Relaxed structures from a DFT study of Ge on Si's site next to a vacancy of Si in Si (Fd-3m)

They can include metastable forms, forms that only their symmetry keeps from distorting, and reference structures, such as a clean host or a free molecule. Many lattices were held, and may come from another functional. Learned potentials proposed many of the starting structures, and made any amorphous part.

A supercell with the defect (1 Ge and 214 Si atoms, charge -1, net moment 1 μB), relaxed in HSE06:
215
Lattice="16.3327 0 0 0 0 16.3327 0 -16.3327 0" pbc="T T T"
Si 0.726 -15.72 0.669
Si 6.117 -15.656 0.668
Si 11.606 -15.674 0.664
Si 14.315 -12.967 0.663
Si 3.405 -12.943 0.668
Si 8.857 -12.938 0.67
Si 0.684 -10.212 0.668
Si 6.124 -10.204 0.67
Si 11.577 -10.22 0.671
Si 3.387 -7.456 0.664
Si 8.842 -7.484 0.671
Si 14.293 -7.48 0.671
Si 11.58 -4.768 0.671
Si 0.653 -4.71 0.685
Si 6.095 -4.746 0.663
Si 14.352 -2.075 0.684
Si 3.34 -2.003 0.668
Si 8.849 -2.044 0.668
Si 4.773 -14.288 2.041
Si 10.23 -14.303 2.02
Si 15.673 -14.336 2.013
Si 2.048 -11.576 2.027
Si 7.494 -11.567 2.03
Si 12.943 -11.593 2.02
Si 10.206 -8.855 2.03
Si 4.759 -8.832 2.02
Si 15.654 -8.848 2.027
Si 2.03 -6.098 2.025
Si 7.468 -6.118 2.02
Si 12.928 -6.133 2.043
Si 4.726 -3.388 2.013
Si 10.213 -3.407 2.028
Si 7.485 -0.681 2.026
Si 12.964 -0.699 2.024
Si 15.625 -3.436 2.105
Si 2.076 -0.654 2.104
Si 8.858 -15.658 3.384
Si 14.303 -15.663 3.396
Si 3.432 -15.629 3.443
Si 0.692 -12.952 3.38
Si 6.135 -12.926 3.396
Si 11.577 -12.938 3.392
Si 3.403 -10.203 3.384
Si 8.85 -10.211 3.399
Si 14.297 -10.221 3.384
Si 0.676 -7.477 3.386
Si 6.123 -7.484 3.392
Si 11.565 -7.496 3.396
Si 3.397 -4.758 3.395
Si 8.84 -4.764 3.384
Si 14.269 -4.792 3.444
Si 11.585 -2.053 3.386
Si 0.684 -2.045 3.415
Si 6.109 -2.037 3.38
Si 15.66 -11.583 4.742
Si 2.041 -8.843 4.745
Si 7.478 -3.402 4.743
Si 10.218 -0.687 4.744
Si 2.051 -14.277 4.779
Si 7.501 -14.293 4.752
Si 12.938 -14.298 4.755
Si 4.768 -11.56 4.753
Si 10.215 -11.575 4.757
Si 12.932 -8.862 4.752
Si 7.485 -8.846 4.757
Si 4.763 -6.123 4.754
Si 10.199 -6.129 4.753
Si 15.65 -6.145 4.778
Si 2.045 -3.405 4.771
Si 12.916 -3.411 4.779
Si 4.785 -0.678 4.778
Si 15.656 -0.684 4.771
Si 0.687 -15.65 6.126
Si 11.572 -15.658 6.113
Si 6.15 -15.649 6.13
Si 3.412 -12.911 6.131
Si 8.855 -12.934 6.122
Si 14.299 -12.934 6.116
Si 0.685 -10.212 6.107
Si 6.127 -10.205 6.123
Si 11.574 -10.216 6.123
Si 3.403 -7.489 6.114
Si 8.845 -7.487 6.123
Si 14.289 -7.509 6.13
Si 0.682 -4.772 6.125
Si 6.127 -4.763 6.116
Si 11.551 -4.772 6.13
Si 3.411 -2.041 6.126
Si 8.849 -2.044 6.107
Si 14.289 -2.046 6.125
Si 4.777 -14.284 7.479
Si 10.217 -14.298 7.485
Si 15.658 -14.288 7.484
Si 2.045 -11.554 7.489
Si 7.491 -11.57 7.482
Si 12.938 -11.577 7.486
Si 10.21 -8.851 7.482
Si 15.655 -8.868 7.489
Si 4.763 -8.844 7.485
Si 2.045 -6.133 7.482
Si 7.484 -6.123 7.486
Si 12.924 -6.137 7.48
Si 4.773 -3.404 7.484
Si 10.193 -3.406 7.489
Si 15.655 -3.406 7.482
Si 2.049 -0.679 7.484
Si 7.507 -0.683 7.489
Si 12.928 -0.683 7.481
Si 14.295 -15.656 8.837
Si 3.416 -15.645 8.835
Si 0.691 -12.929 8.844
Si 11.579 -12.939 8.85
Si 8.85 -10.21 8.846
Si 0.681 -7.493 8.843
Si 6.122 -7.482 8.85
Si 3.404 -4.765 8.837
Si 14.289 -4.773 8.833
Si 0.685 -2.043 8.84
Si 6.131 -2.037 8.844
Si 11.568 -2.047 8.843
Si 8.865 -15.657 8.859
Si 6.134 -12.927 8.851
Si 3.404 -10.196 8.859
Si 14.298 -10.226 8.86
Si 11.568 -7.493 8.852
Si 8.835 -4.763 8.86
Si 2.049 -14.297 10.196
Si 7.494 -14.294 10.214
Si 12.944 -14.301 10.212
Si 4.766 -11.567 10.214
Si 10.215 -11.574 10.207
Si 15.661 -11.59 10.225
Si 12.935 -8.854 10.213
Si 2.041 -8.834 10.226
Si 7.486 -8.846 10.207
Si 4.759 -6.117 10.212
Si 10.207 -6.126 10.214
Si 15.652 -6.123 10.197
Si 2.062 -3.393 10.196
Si 7.471 -3.4 10.225
Si 12.937 -3.41 10.196
Si 4.763 -0.679 10.198
Si 10.227 -0.687 10.225
Si 15.667 -0.667 10.195
Si 0.672 -4.739 11.546
Si 14.32 -2.056 11.544
Si 0.736 -15.688 11.557
Si 6.121 -15.653 11.565
Si 11.606 -15.668 11.59
Si 14.312 -12.968 11.593
Si 3.408 -12.94 11.565
Si 8.86 -12.935 11.575
Si 0.685 -10.213 11.578
Si 6.126 -10.201 11.575
Si 11.576 -10.221 11.575
Si 3.392 -7.454 11.59
Si 8.84 -7.485 11.575
Si 14.297 -7.483 11.567
Si 11.578 -4.764 11.567
Si 6.092 -4.749 11.593
Si 3.371 -1.991 11.56
Si 8.848 -2.043 11.578
Si 15.699 -14.358 12.925
Si 4.742 -14.319 12.935
Si 10.229 -14.305 12.932
Si 2.046 -11.583 12.933
Si 7.487 -11.574 12.93
Si 12.946 -11.591 12.931
Si 4.755 -8.832 12.932
Si 10.211 -8.85 12.928
Si 15.656 -8.844 12.933
Si 2.016 -6.071 12.939
Si 7.47 -6.115 12.932
Si 12.949 -6.112 12.931
Si 4.703 -3.362 12.926
Si 10.217 -3.405 12.933
Si 15.713 -3.345 12.92
Si 7.478 -0.682 12.932
Si 12.989 -0.712 12.938
Ge 1.806 -0.919 13.068
Si 3.344 -15.716 14.234
Si 14.518 -15.872 14.312
Si 8.853 -15.659 14.289
Si 0.695 -12.963 14.29
Si 11.638 -12.999 14.297
Si 6.117 -12.944 14.279
Si 3.402 -10.208 14.289
Si 8.85 -10.212 14.291
Si 14.3 -10.217 14.29
Si 0.675 -7.465 14.291
Si 11.578 -7.483 14.284
Si 6.062 -7.423 14.297
Si 8.844 -4.761 14.29
Si 14.334 -4.726 14.264
Si 3.189 -4.543 14.313
Si 11.596 -2.053 14.291
Si 6.098 -2.033 14.29
Si 13.058 -14.418 15.625
Si 2.066 -14.33 15.64
Si 7.486 -14.295 15.645
Si 4.766 -11.574 15.645
Si 10.24 -11.601 15.64
Si 15.667 -11.588 15.64
Si 12.935 -8.85 15.646
Si 2.038 -8.838 15.642
Si 7.46 -8.821 15.64
Si 10.211 -6.126 15.646
Si 4.644 -6.003 15.626
Si 7.473 -3.394 15.64
Si 4.731 -0.663 15.64
Si 10.224 -0.691 15.642
Si 15.65 -6.1 15.654
Si 12.96 -3.41 15.655
Si 1.673 -3.051 15.661
Si 16.011 -1.053 15.661
